Relaxed structures: CoCrF6

In CoCrF6, every F atom was replaced by H or Cl. Each began in the structure of CoCrF6, and the atoms and the lattice relaxed within its symmetry.

CoCrF6 (R-3), spin-polarized, relaxed in PBEsol (GPAW):
{"group": "R-3", "cell": {"a": 4.916, "c": 13.23}, "sites": [["Co", "3a", 0, 0, 0], ["Cr", "3b", 0, 0, 0.5], ["F", "18f", 0.0098, 0.3757, 0.248]]}

CoCrF6 (R-3), spin-polarized, relaxed in SOGGA11 (VASP):
{"group": "R-3", "cell": {"a": 5.362, "c": 13.679}, "sites": [["Co", "3a", 0, 0, 0], ["Cr", "3b", 0, 0, 0.5], ["F", "18f", 0.0149, 0.423, 0.2467]]}

CoCrH6 (R-3), spin-polarized, unstable to distortion according to a learned potential, relaxed in PBEsol (GPAW):
{"group": "R-3", "cell": {"a": 3.93, "c": 10.341}, "sites": [["Co", "3a", 0, 0, 0], ["Cr", "3b", 0, 0, 0.5], ["H", "18f", 0.0234, 0.6166, 0.4146]]}

CoCrH6 (R-3), spin-polarized, unstable to distortion according to a learned potential, relaxed in SOGGA11 (VASP):
{"group": "R-3", "cell": {"a": 3.996, "c": 10.48}, "sites": [["Co", "3a", 0, 0, 0], ["Cr", "3b", 0, 0, 0.5], ["H", "18f", 0.0211, 0.611, 0.4141]]}

CoCrCl6 (R-3), spin-polarized, relaxed in PBEsol (GPAW):
{"group": "R-3", "cell": {"a": 5.816, "c": 15.695}, "sites": [["Cl", "18f", 0.0044, 0.6772, 0.5827], ["Co", "3a", 0, 0, 0], ["Cr", "3b", 0, 0, 0.5]]}

CoCrCl6 (R-3), spin-polarized, relaxed in SOGGA11 (VASP):
{"group": "R-3", "cell": {"a": 6.369, "c": 16.502}, "sites": [["Cl", "18f", 0.0077, 0.3913, 0.2486], ["Co", "3a", 0, 0, 0], ["Cr", "3b", 0, 0, 0.5]]}
